Relaxed structures from a DFT study of Hg on Si's site in SiC (P63mc)

They can include metastable forms and reference structures, such as a clean host or a free molecule. Learned potentials proposed many of the starting structures, and made any amorphous part.

A periodic cell (C200HgSi199, charge -1, net moment 1 μB), relaxed in DD-r2SCAN (15.1% exact exchange):
400
Lattice="15.3472 0 0 -7.6736 13.291 0 0 0 20.0951" pbc="T T T"
Si 0 -0.001 0
Si -1.535 2.657 -0.001
Si 1.535 2.657 -0.001
Si 0 5.315 -0.001
Si 3.07 5.316 -0.001
Si 6.139 5.317 0
Si 9.207 5.317 0
Si 12.276 5.316 -0.001
Si -4.606 7.974 0
Si 4.605 7.974 0
Si 7.673 7.975 0.001
Si -6.139 10.632 0
Si -3.071 10.632 -0.002
Si 3.07 10.632 -0.002
Si 6.139 10.632 0
C 1.538 2.655 1.878
C 4.611 2.659 1.87
C 7.673 2.658 1.879
C 10.735 2.659 1.87
C 13.809 2.655 1.878
C 0 5.316 1.879
C 3.071 5.316 1.88
C 6.139 5.316 1.883
C 9.207 5.316 1.883
C 12.275 5.316 1.88
C -4.605 7.974 1.883
C -1.539 7.976 1.875
C 1.538 7.976 1.875
C 4.605 7.974 1.883
C 7.673 7.974 1.884
C -6.139 10.632 1.883
C -3.07 10.631 1.88
C 0 10.631 1.88
C 3.069 10.631 1.88
C 6.139 10.632 1.883
C -7.674 13.29 1.88
C -4.603 13.283 1.87
C -1.534 13.289 1.879
C 1.533 13.289 1.879
C 4.602 13.283 1.87
Si 0 1.771 2.514
Si 3.082 1.764 2.494
Si 6.14 1.771 2.508
Si 9.206 1.771 2.508
Si 12.265 1.764 2.494
Si -1.538 4.427 2.509
Si 1.538 4.427 2.509
Si 4.605 4.428 2.511
Si 7.673 4.429 2.513
Si 10.742 4.428 2.511
Si -3.07 7.087 2.512
Si 0 7.096 2.495
Si 3.069 7.087 2.512
Si 6.139 7.088 2.514
Si 9.208 7.088 2.514
Si -4.605 9.746 2.513
Si -1.535 9.746 2.509
Si 1.535 9.746 2.509
Si 4.604 9.746 2.513
Si 7.673 9.747 2.514
Si -6.139 12.406 2.512
Si -3.069 12.403 2.508
Si 0 12.404 2.51
Si 3.068 12.403 2.508
Si 6.138 12.406 2.512
C 0 1.773 4.397
C 3.098 1.756 4.357
C 6.145 1.769 4.395
C 9.201 1.769 4.395
C 12.249 1.756 4.357
C -1.54 4.427 4.393
C 1.54 4.427 4.393
C 4.605 4.428 4.401
C 7.673 4.429 4.402
C 10.741 4.428 4.401
C -3.071 7.088 4.401
C 0 7.11 4.37
C 3.07 7.088 4.401
C 6.139 7.088 4.403
C 9.208 7.088 4.403
C -4.605 9.746 4.402
C -1.536 9.747 4.397
C 1.535 9.747 4.397
C 4.604 9.746 4.402
C 7.673 9.748 4.403
C -6.138 12.406 4.4
C -3.064 12.399 4.395
C 0 12.401 4.398
C 3.064 12.399 4.395
C 6.137 12.406 4.4
Si 0 0.009 5.026
Si 3.077 -0.001 5.017
Si 12.269 -0.001 5.017
Si 1.567 2.64 5.004
Si 13.78 2.64 5.004
Si 4.61 2.651 5.021
Si 7.673 2.655 5.023
Si 10.736 2.651 5.021
Si -3.068 5.312 5.026
Si 0 5.327 4.978
Si 3.068 5.312 5.026
Si 6.138 5.314 5.025
Si 9.208 5.314 5.025
Si -4.604 7.974 5.025
Si -1.536 7.977 5.019
Si 1.535 7.977 5.019
Si 4.604 7.974 5.025
Si 7.673 7.976 5.024
Si -6.139 10.637 5.024
Si -3.068 10.632 5.022
Si 0 10.631 5.021
Si 3.068 10.632 5.022
Si 6.138 10.637 5.024
Si -1.533 13.289 5.02
Si 1.533 13.289 5.02
C 1.771 2.549 6.801
C 13.576 2.549 6.801
C 0 5.595 6.799
C 0 0.011 6.909
C 4.655 2.657 6.905
C 7.673 2.657 6.907
C 10.692 2.657 6.905
C 3.077 5.314 6.91
C 6.143 5.318 6.909
C 9.203 5.318 6.909
C 12.269 5.314 6.91
C -1.548 8 6.905
C 1.548 8 6.905
C 4.608 7.977 6.909
C 7.673 7.977 6.908
C 10.739 7.977 6.909
C -6.14 10.635 6.908
C -3.067 10.63 6.906
C 0 10.632 6.905
C 3.067 10.63 6.906
C 6.139 10.635 6.908
C -4.579 13.261 6.903
C -1.529 13.286 6.904
C 1.528 13.286 6.904
C 4.579 13.261 6.903
Si 1.567 0.882 7.523
Si 4.613 0.886 7.531
Si 7.673 0.886 7.533
Si 10.733 0.886 7.531
Si 13.779 0.882 7.523
Si 3.107 3.523 7.526
Si 6.154 3.542 7.535
Si 9.192 3.542 7.535
Si 12.239 3.523 7.526
Si -1.561 6.225 7.546
Si 1.56 6.225 7.546
Si 4.607 6.201 7.536
Si 7.673 6.206 7.536
Si 10.74 6.201 7.536
Si -3.077 8.869 7.538
Si 0 8.863 7.536
Si 3.076 8.869 7.538
Si 6.141 8.864 7.536
Si 9.206 8.864 7.536
Si -4.598 11.512 7.535
Si -1.534 11.518 7.534
Si 1.533 11.518 7.534
Si 4.597 11.512 7.535
Si 7.673 11.532 7.534
Hg 0 3.491 7.558
C 1.538 0.898 9.426
C 4.607 0.887 9.426
C 7.673 0.887 9.426
C 10.74 0.887 9.426
C 13.808 0.898 9.426
C 3.073 3.542 9.428
C 6.142 3.546 9.429
C 9.205 3.546 9.429
C 12.273 3.542 9.428
C -1.533 6.204 9.434
C 1.533 6.204 9.434
C 4.605 6.204 9.428
C 7.673 6.205 9.428
C 10.742 6.204 9.428
C -3.071 8.863 9.429
C 0 8.862 9.428
C 3.07 8.863 9.429
C 6.139 8.864 9.427
C 9.207 8.864 9.427
C -4.604 11.521 9.427
C -1.535 11.519 9.426
C 1.534 11.519 9.426
C 4.603 11.521 9.427
C 7.673 11.525 9.426
C 0 3.559 9.709
Si 0 0.016 10.038
Si 3.066 0.008 10.045
Si 6.138 0.002 10.045
Si 9.209 0.002 10.045
Si 12.28 0.008 10.045
Si 4.602 2.66 10.047
Si 7.673 2.659 10.048
Si 10.744 2.66 10.047
Si -3.067 5.311 10.045
Si 3.067 5.311 10.045
Si 6.139 5.317 10.047
Si 9.208 5.317 10.047
Si -4.605 7.975 10.047
Si 4.605 7.975 10.047
Si 7.673 7.977 10.046
Si -6.14 10.638 10.045
Si -3.071 10.635 10.047
Si 0 10.633 10.047
Si 3.07 10.635 10.047
Si 6.14 10.638 10.045
Si -1.537 2.669 10.093
Si 1.536 2.669 10.093
Si 0 5.32 10.101
Si -1.535 7.974 10.051
Si 1.534 7.974 10.051
C 0 0.005 11.931
C 3.072 0.001 11.935
C 6.139 0 11.932
C 9.207 0.001 11.932
C 12.274 0.001 11.935
C 4.608 2.657 11.937
C 7.673 2.658 11.934
C 10.739 2.657 11.937
C -3.069 5.317 11.935
C 3.069 5.317 11.935
C 6.139 5.318 11.933
C 9.208 5.318 11.933
C -4.605 7.976 11.933
C -1.535 7.98 11.938
C 1.535 7.98 11.938
C 4.604 7.976 11.933
C 7.673 7.977 11.932
C -6.139 10.636 11.932
C -3.07 10.635 11.933
C 0 10.634 11.933
C 3.069 10.635 11.933
C 6.139 10.636 11.932
C 1.557 2.649 11.979
C 13.79 2.649 11.979
C 0 5.348 11.984
Si 0 1.776 12.572
Si 3.078 1.769 12.58
Si 6.14 1.773 12.56
Si 9.207 1.773 12.56
Si 12.268 1.769 12.58
Si -1.534 4.432 12.575
Si 1.534 4.432 12.575
Si 4.603 4.43 12.56
Si 7.673 4.431 12.559
Si 10.744 4.43 12.56
Si -3.069 7.089 12.561
Si 0 7.102 12.584
Si 3.068 7.089 12.561
Si 6.138 7.09 12.559
Si 9.208 7.09 12.559
Si -4.605 9.749 12.558
Si -1.536 9.749 12.561
Si 1.536 9.749 12.561
Si 4.605 9.749 12.558
Si 7.673 9.75 12.558
Si -6.14 12.41 12.558
Si -3.07 12.406 12.559
Si 0 12.406 12.559
Si 3.07 12.406 12.559
Si 6.139 12.41 12.558
C -4.605 9.748 14.45
C 4.604 9.748 14.45
C 7.673 9.748 14.449
C 0 1.772 14.463
C 3.077 1.769 14.467
C 6.14 1.772 14.452
C 9.207 1.772 14.452
C 12.269 1.769 14.467
C -1.537 4.433 14.465
C 1.536 4.433 14.465
C 4.604 4.431 14.453
C 7.673 4.431 14.45
C 10.742 4.431 14.453
C -3.069 7.09 14.453
C 0 7.1 14.47
C 3.069 7.09 14.453
C 6.139 7.09 14.45
C 9.208 7.09 14.45
C -1.536 9.749 14.452
C 1.535 9.749 14.452
C -6.139 12.407 14.451
C -3.069 12.405 14.451
C 0 12.406 14.45
C 3.068 12.405 14.451
C 6.138 12.407 14.451
Si 0 0.001 15.073
Si 3.071 -0.001 15.075
Si 6.139 0 15.07
Si 9.208 0 15.07
Si 12.276 -0.001 15.075
Si 1.537 2.658 15.076
Si 4.607 2.658 15.076
Si 7.673 2.658 15.07
Si 10.74 2.658 15.076
Si 13.81 2.658 15.076
Si -3.071 5.318 15.075
Si 0 5.321 15.077
Si 3.07 5.318 15.075
Si 6.139 5.317 15.07
Si 9.208 5.317 15.07
Si -4.605 7.976 15.07
Si -1.536 7.979 15.077
Si 1.536 7.979 15.077
Si 4.604 7.976 15.07
Si 7.673 7.976 15.07
Si -6.139 10.635 15.069
Si -3.07 10.634 15.07
Si 0 10.634 15.071
Si 3.069 10.634 15.07
Si 6.139 10.635 15.069
C 6.139 0 16.954
C 9.208 0 16.954
C -1.536 2.658 16.959
C 1.535 2.658 16.959
C 4.606 2.66 16.958
C 7.673 2.659 16.954
C 10.74 2.66 16.958
C -3.072 5.318 16.958
C 0 5.318 16.96
C 3.071 5.318 16.958
C 6.139 5.318 16.954
C 9.207 5.318 16.954
C -4.606 7.975 16.955
C -1.537 7.976 16.96
C 1.537 7.976 16.96
C 4.605 7.975 16.955
C 7.673 7.975 16.954
C -6.14 10.632 16.954
C -3.07 10.633 16.954
C 0 10.633 16.955
C 3.07 10.633 16.954
C 6.139 10.632 16.954
C -7.674 13.29 16.957
C -4.604 13.289 16.958
C 4.604 13.289 16.958
Si 1.534 0.885 17.585
Si 4.604 0.886 17.583
Si 7.673 0.887 17.582
Si 10.742 0.886 17.583
Si 13.812 0.885 17.585
Si 0 3.544 17.585
Si 3.07 3.545 17.585
Si 6.14 3.546 17.583
Si 9.206 3.546 17.583
Si 12.277 3.545 17.585
Si -1.536 6.203 17.585
Si 1.535 6.203 17.585
Si 4.605 6.203 17.584
Si 7.673 6.203 17.583
Si 10.742 6.203 17.584
Si -3.072 8.861 17.584
Si 0 8.861 17.584
Si 3.071 8.861 17.584
Si 6.139 8.861 17.583
Si 9.207 8.861 17.583
Si -4.605 11.517 17.583
Si -1.535 11.519 17.582
Si 1.535 11.519 17.582
Si 4.604 11.517 17.583
Si 7.673 11.518 17.584
C 1.535 0.884 19.472
C 4.605 0.885 19.471
C 7.673 0.886 19.471
C 10.742 0.885 19.471
C 13.812 0.884 19.472
C 0 3.543 19.473
C 3.07 3.544 19.472
C 6.141 3.546 19.47
C 9.206 3.546 19.47
C 12.276 3.544 19.472
C -1.536 6.202 19.473
C 1.535 6.202 19.473
C 4.605 6.203 19.473
C 7.673 6.203 19.473
C 10.741 6.203 19.473
C -3.072 8.861 19.471
C 0 8.86 19.472
C 3.072 8.861 19.471
C 6.139 8.86 19.473
C 9.207 8.86 19.473
C -4.605 11.515 19.47
C -1.535 11.518 19.472
C 1.535 11.518 19.472
C 4.604 11.515 19.47
C 7.673 11.517 19.473
Si 6.139 0 20.092
Si 9.208 0 20.092
Si 4.607 2.659 20.089
Si 7.673 2.659 20.093
Si 10.739 2.659 20.089
Si -1.537 7.975 20.091
Si 1.537 7.975 20.091
Si 0 10.632 20.093
Si -4.604 13.287 20.089
Si 4.604 13.287 20.089

A periodic cell (C200HgSi199, charge -2), relaxed in DD-r2SCAN (15.1% exact exchange):
400
Lattice="15.3472 0 0 -7.6736 13.291 0 0 0 20.0951" pbc="T T T"
Si -0.001 0.001 0.003
Si 6.138 0.001 -0.001
Si 9.208 0.001 -0.001
Si -1.535 2.659 0.004
Si 1.534 2.659 0.004
Si 7.673 2.66 -0.001
Si -3.07 5.317 0.003
Si -0.001 5.316 0.004
Si 3.069 5.317 0.003
Si 6.139 5.317 0.002
Si 9.207 5.317 0.002
Si -4.605 7.975 0.002
Si 4.604 7.975 0.002
Si 7.673 7.975 0.002
Si -6.14 10.633 0.002
Si -3.071 10.633 -0.001
Si -0.001 10.633 -0.001
Si 3.07 10.632 -0.001
Si 6.139 10.633 0.002
C -0.001 0 1.881
C 6.139 0 1.879
C 9.207 0 1.879
C 1.537 2.657 1.88
C 4.61 2.661 1.871
C 7.673 2.659 1.88
C 10.736 2.661 1.871
C 13.809 2.657 1.88
C -3.071 5.317 1.881
C -0.001 5.32 1.88
C 3.069 5.317 1.881
C 6.139 5.317 1.883
C 9.207 5.317 1.883
C -4.605 7.975 1.883
C -1.54 7.979 1.871
C 1.539 7.979 1.871
C 4.604 7.975 1.883
C 7.673 7.975 1.884
C -6.14 10.633 1.883
C -3.071 10.633 1.88
C -0.001 10.634 1.879
C 3.07 10.633 1.88
C 6.138 10.633 1.883
C -4.604 13.285 1.871
C 4.602 13.285 1.871
Si -0.001 1.773 2.522
Si 3.079 1.767 2.5
Si 6.139 1.773 2.511
Si 9.207 1.773 2.511
Si 12.267 1.767 2.5
Si -1.535 4.43 2.522
Si 1.533 4.43 2.522
Si 4.602 4.429 2.515
Si 7.673 4.431 2.515
Si 10.744 4.429 2.515
Si -3.068 7.088 2.515
Si -0.001 7.101 2.5
Si 3.067 7.088 2.515
Si 6.138 7.089 2.516
Si 9.208 7.089 2.516
Si -4.605 9.747 2.515
Si -1.536 9.747 2.511
Si 1.535 9.747 2.511
Si 4.603 9.747 2.515
Si 7.673 9.748 2.516
Si -6.139 12.408 2.515
Si -3.07 12.405 2.511
Si -0.001 12.405 2.511
Si 3.069 12.405 2.511
Si 6.138 12.408 2.515
C -0.001 1.772 4.399
C 3.095 1.757 4.36
C 6.144 1.771 4.396
C 9.202 1.771 4.396
C 12.251 1.757 4.36
C -1.536 4.431 4.399
C 1.535 4.431 4.399
C 4.604 4.429 4.401
C 7.673 4.431 4.402
C 10.742 4.429 4.401
C -3.069 7.09 4.401
C -0.001 7.119 4.36
C 3.068 7.09 4.401
C 6.138 7.089 4.403
C 9.208 7.089 4.403
C -4.605 9.747 4.402
C 4.604 9.747 4.402
C 7.673 9.747 4.403
C -1.537 9.753 4.396
C 1.536 9.753 4.396
C -6.138 12.406 4.401
C -3.066 12.401 4.396
C -0.001 12.405 4.397
C 3.065 12.401 4.396
C 6.137 12.406 4.401
Si -0.001 0.01 5.031
Si 3.075 0.002 5.024
Si 6.139 0 5.021
Si 9.207 0 5.021
Si 12.271 0.002 5.024
Si 1.561 2.643 5.023
Si 13.785 2.643 5.023
Si 4.606 2.652 5.024
Si 7.673 2.656 5.025
Si 10.74 2.652 5.024
Si -3.061 5.312 5.031
Si -0.001 5.347 5.023
Si 3.06 5.312 5.031
Si 6.136 5.314 5.027
Si 9.21 5.314 5.027
Si -4.601 7.974 5.027
Si -1.531 7.98 5.024
Si 1.53 7.98 5.024
Si 4.6 7.974 5.027
Si 7.673 7.975 5.026
Si -6.138 10.637 5.027
Si -3.068 10.634 5.025
Si -0.001 10.634 5.021
Si 3.067 10.634 5.025
Si 6.137 10.637 5.027
C 1.766 2.525 6.81
C 13.58 2.525 6.81
C -0.001 5.584 6.81
C -0.001 0.001 6.91
C 4.65 2.658 6.907
C 7.673 2.659 6.908
C 10.696 2.658 6.907
C -3.07 5.317 6.91
C 3.069 5.317 6.91
C 6.141 5.319 6.909
C 9.205 5.318 6.909
C -1.558 8.015 6.907
C 1.557 8.015 6.907
C 4.606 7.976 6.909
C 7.673 7.975 6.908
C 10.74 7.976 6.909
C -3.07 10.633 6.908
C -0.001 10.639 6.905
C 3.069 10.633 6.908
C 6.138 10.63 6.909
C 9.208 10.63 6.909
C -4.581 13.252 6.907
C -1.531 13.289 6.905
C 1.529 13.289 6.905
C 4.58 13.252 6.907
Si 1.564 0.884 7.521
Si 4.606 0.885 7.529
Si 7.673 0.887 7.532
Si 10.74 0.885 7.529
Si 13.782 0.884 7.521
Hg -0.001 3.545 7.542
Si 3.086 3.52 7.521
Si 6.149 3.542 7.534
Si 9.197 3.542 7.534
Si 12.26 3.52 7.521
Si -1.523 6.23 7.522
Si 1.521 6.23 7.521
Si 4.595 6.198 7.533
Si 7.673 6.203 7.535
Si 10.751 6.198 7.533
Si -3.073 8.872 7.534
Si -0.001 8.864 7.529
Si 3.072 8.872 7.534
Si 6.139 8.861 7.535
Si 9.207 8.861 7.535
Si -4.597 11.511 7.534
Si -1.535 11.519 7.532
Si 1.534 11.519 7.532
Si 4.595 11.511 7.534
Si 7.673 11.529 7.533
C 1.539 0.889 9.428
C 4.605 0.885 9.426
C 7.673 0.886 9.426
C 10.741 0.885 9.426
C 13.807 0.889 9.428
C 3.069 3.539 9.428
C 6.14 3.545 9.429
C 9.205 3.545 9.429
C 12.277 3.539 9.428
C -1.531 6.206 9.428
C 1.53 6.206 9.428
C 4.603 6.202 9.427
C 7.673 6.203 9.427
C 10.743 6.202 9.427
C -3.071 8.863 9.429
C -0.001 8.863 9.426
C 3.07 8.863 9.429
C 6.139 8.861 9.428
C 9.207 8.861 9.427
C -4.604 11.517 9.429
C -1.535 11.519 9.426
C 1.534 11.519 9.426
C 4.602 11.517 9.429
C 7.673 11.52 9.427
C -0.001 3.545 9.716
Si -0.001 0.013 10.035
Si 3.064 0.006 10.043
Si 6.136 0.002 10.043
Si 9.21 0.001 10.043
Si 12.282 0.006 10.043
Si 4.597 2.66 10.043
Si 7.673 2.66 10.045
Si 10.749 2.66 10.043
Si -3.059 5.31 10.035
Si 3.058 5.31 10.035
Si 6.135 5.316 10.043
Si 9.21 5.316 10.043
Si -4.603 7.973 10.043
Si -1.533 7.968 10.043
Si 1.532 7.968 10.043
Si 4.602 7.973 10.043
Si 7.673 7.975 10.044
Si -6.14 10.636 10.043
Si -3.071 10.633 10.045
Si -0.001 10.631 10.043
Si 3.07 10.633 10.045
Si 6.139 10.636 10.043
Si -1.529 2.662 10.085
Si 1.528 2.662 10.085
Si -0.001 5.309 10.085
C -0.001 0.003 11.932
C 6.139 0 11.932
C 9.207 0 11.932
C 4.607 2.656 11.936
C 7.673 2.658 11.933
C 10.739 2.656 11.936
C -3.068 5.316 11.932
C 3.067 5.316 11.932
C 6.138 5.317 11.932
C 9.208 5.317 11.932
C -4.604 7.975 11.932
C -1.535 7.979 11.936
C 1.534 7.979 11.936
C 4.603 7.975 11.932
C 7.673 7.975 11.932
C -6.139 10.634 11.932
C -3.069 10.634 11.933
C -0.001 10.634 11.932
C 3.068 10.634 11.933
C 6.138 10.634 11.932
C -4.601 13.29 11.936
C 4.599 13.29 11.936
C 1.559 2.644 11.98
C 13.787 2.644 11.98
C -0.001 5.345 11.98
Si -0.001 1.775 12.568
Si 3.077 1.768 12.579
Si 6.138 1.773 12.558
Si 9.208 1.773 12.558
Si 12.269 1.768 12.579
Si -1.533 4.429 12.569
Si 1.532 4.429 12.568
Si 4.6 4.429 12.557
Si 7.673 4.431 12.557
Si 10.746 4.429 12.557
Si -3.067 7.087 12.557
Si -0.001 7.098 12.579
Si 3.066 7.087 12.557
Si 6.137 7.088 12.556
Si 9.209 7.088 12.556
Si -4.605 9.747 12.557
Si -1.536 9.747 12.558
Si 1.535 9.747 12.558
Si 4.603 9.747 12.557
Si 7.673 9.748 12.556
Si -6.14 12.409 12.557
Si -3.07 12.405 12.558
Si -0.001 12.405 12.557
Si 3.069 12.405 12.558
Si 6.139 12.409 12.557
C 7.673 4.431 14.45
C 6.138 7.089 14.449
C 9.208 7.089 14.449
C -4.605 9.747 14.45
C 4.604 9.747 14.45
C 7.673 9.747 14.449
C -0.001 12.405 14.45
C -0.001 1.771 14.463
C 3.078 1.767 14.468
C 6.14 1.772 14.452
C 9.206 1.772 14.452
C 12.268 1.767 14.468
C -1.537 4.432 14.463
C 1.536 4.432 14.463
C 4.604 4.43 14.452
C 10.742 4.43 14.452
C -3.069 7.089 14.452
C -0.001 7.099 14.468
C 3.068 7.089 14.452
C -1.536 9.749 14.452
C 1.534 9.749 14.452
C -6.139 12.406 14.452
C -3.069 12.404 14.452
C 3.068 12.404 14.452
C 6.138 12.406 14.452
Si -0.001 0.001 15.073
Si 6.139 0 15.069
Si 9.207 0 15.069
Si 1.536 2.657 15.074
Si 4.606 2.658 15.075
Si 7.673 2.658 15.069
Si 10.74 2.658 15.075
Si 13.81 2.657 15.074
Si -3.07 5.317 15.073
Si -0.001 5.319 15.074
Si 3.069 5.317 15.073
Si 6.138 5.316 15.069
Si 9.208 5.316 15.069
Si -4.604 7.975 15.069
Si -1.536 7.978 15.075
Si 1.535 7.978 15.075
Si 4.603 7.975 15.069
Si 7.673 7.975 15.069
Si -6.139 10.634 15.069
Si -3.07 10.633 15.069
Si -0.001 10.634 15.069
Si 3.068 10.633 15.069
Si 6.138 10.634 15.069
Si -4.603 13.289 15.075
Si 4.602 13.289 15.075
C 6.139 0 16.954
C 9.207 0 16.954
C 1.535 2.658 16.959
C 4.606 2.66 16.958
C 7.673 2.659 16.954
C 10.74 2.66 16.959
C 13.811 2.658 16.959
C -3.072 5.318 16.957
C -0.001 5.318 16.959
C 3.071 5.318 16.957
C 6.139 5.318 16.954
C 9.207 5.318 16.954
C -4.606 7.975 16.954
C -1.538 7.976 16.959
C 1.536 7.976 16.959
C 4.605 7.975 16.954
C 7.673 7.975 16.954
C -6.14 10.632 16.954
C -3.07 10.633 16.954
C -0.001 10.634 16.954
C 3.069 10.633 16.954
C 6.139 10.632 16.954
C -7.674 13.29 16.957
C -4.605 13.289 16.958
C 4.603 13.289 16.959
Si 1.534 0.886 17.586
Si 4.604 0.886 17.584
Si 7.673 0.887 17.583
Si 10.742 0.886 17.584
Si 13.812 0.886 17.586
Si -0.001 3.545 17.586
Si 3.069 3.545 17.586
Si 6.14 3.546 17.584
Si 9.206 3.546 17.584
Si 12.277 3.545 17.586
Si -1.536 6.203 17.586
Si 1.535 6.203 17.586
Si 4.604 6.203 17.585
Si 7.673 6.203 17.583
Si 10.742 6.203 17.585
Si -3.072 8.862 17.584
Si -0.001 8.861 17.584
Si 3.071 8.862 17.584
Si 6.139 8.861 17.583
Si 9.207 8.861 17.583
Si -4.605 11.517 17.584
Si -1.536 11.519 17.583
Si 1.535 11.519 17.583
Si 4.604 11.517 17.584
Si 7.673 11.519 17.585
C 1.534 0.886 19.473
C 4.604 0.886 19.471
C 7.673 0.887 19.471
C 10.742 0.886 19.471
C 13.812 0.886 19.473
C -0.001 3.545 19.473
C 3.07 3.545 19.473
C 6.14 3.547 19.47
C 9.206 3.547 19.47
C 12.276 3.545 19.473
C -1.536 6.203 19.473
C 1.535 6.203 19.473
C 4.605 6.203 19.473
C 7.673 6.204 19.473
C 10.741 6.203 19.473
C -3.073 8.862 19.47
C -0.001 8.862 19.471
C 3.072 8.862 19.47
C 6.139 8.861 19.473
C 9.207 8.861 19.473
C -4.606 11.516 19.47
C -1.536 11.519 19.471
C 1.535 11.519 19.471
C 4.604 11.516 19.47
C 7.673 11.518 19.473
Si 4.606 2.661 20.092
Si 10.74 2.661 20.092
Si -1.538 7.976 20.092
Si 1.537 7.976 20.092
Si -4.605 13.289 20.092
Si 4.604 13.289 20.092
